Relaxed point defects in Nd2NiO4 (I4/mmm)

Each is one defect in a periodic cell, named by the atoms that it adds and removes. Nearby atoms may have rearranged, and its site needn't be the most stable one. Unless it was free, the lattice is the bulk crystal's, which may come from another functional.

One O vacancy (Nd24Ni12O47), relaxed in r2SCAN+U:
83
Lattice="7.6632 -7.6632 0 9.5796 1.9164 6.1519 -19.1592 -3.8328 0" pbc="T T T"
Ni -11.493 -11.231 0
O -7.577 -9.587 0
O -3.831 -9.613 0
Ni -11.499 -7.931 0
O -9.597 -7.765 0
O -13.403 -7.749 0
Ni -7.666 -7.677 0
Ni -3.835 -7.676 0
O -1.916 -7.664 0
Ni 0.002 -7.653 0
O 1.918 -7.684 0
Ni 3.834 -7.652 0
O -5.75 -7.646 0
O 5.764 -7.564 0
O -11.487 -5.858 0
O -7.697 -5.761 0
O -15.328 -5.749 0
O -3.825 -5.749 0
O -0.002 -5.716 0
O 3.744 -5.742 0
O -13.4 -3.895 0
Ni -11.49 -3.892 0
O -9.583 -3.862 0
Ni -15.318 -3.833 0
Ni -7.669 -3.839 0
O -5.748 -3.833 0
Ni -3.827 -3.827 0
O -1.913 -3.804 0
Ni -0.005 -3.774 0
O 1.904 -3.77 0
Ni 3.822 -3.832 0
O -17.252 -3.749 0
O -7.671 -1.917 0
O -3.799 -1.905 0
O -0.009 -1.808 0
Nd -9.523 -9.582 1.698
Nd -5.715 -9.6 1.661
Nd -13.392 -5.813 1.66
Nd -9.601 -5.787 1.661
Nd -5.755 -5.747 1.665
Nd -1.919 -5.741 1.662
Nd 1.882 -5.729 1.661
Nd 5.69 -5.747 1.698
Nd -9.577 -1.924 1.662
Nd -5.741 -1.919 1.665
Nd -1.895 -1.879 1.661
Nd 1.896 -1.853 1.66
O -3.856 -7.695 2.156
O 3.858 -7.684 2.187
O -7.691 -7.644 2.187
O 0.024 -7.634 2.156
O 7.682 -7.614 2.186
O -3.835 -3.85 2.189
O 7.645 -3.882 2.186
O -11.478 -3.843 2.183
O -7.661 -3.816 2.189
O -0.018 -3.823 2.183
O 3.87 -3.843 2.185
O 3.794 0.01 2.185
O -5.721 -9.601 3.965
O -1.898 -9.531 3.965
O -5.71 -5.76 3.967
O -1.935 -5.798 3.965
O 5.724 -5.779 3.996
O -9.597 -5.739 3.969
O 1.889 -5.728 3.965
O 9.604 -5.718 3.996
O -5.785 -1.906 3.967
O -1.898 -1.927 3.969
O 1.919 -1.9 3.963
O 5.745 -1.934 3.963
Nd -3.889 -7.663 4.453
Nd 0.056 -7.666 4.453
Nd 3.865 -7.684 4.491
Nd -3.813 -3.896 4.492
Nd -0.022 -3.87 4.491
Nd -7.683 -3.769 4.492
Nd 3.825 -3.831 4.487
Nd 7.66 -3.825 4.49
Nd 11.462 -3.813 4.491
Nd 0.003 -0.008 4.49
Nd 3.838 -0.002 4.487
Nd 7.685 0.037 4.491
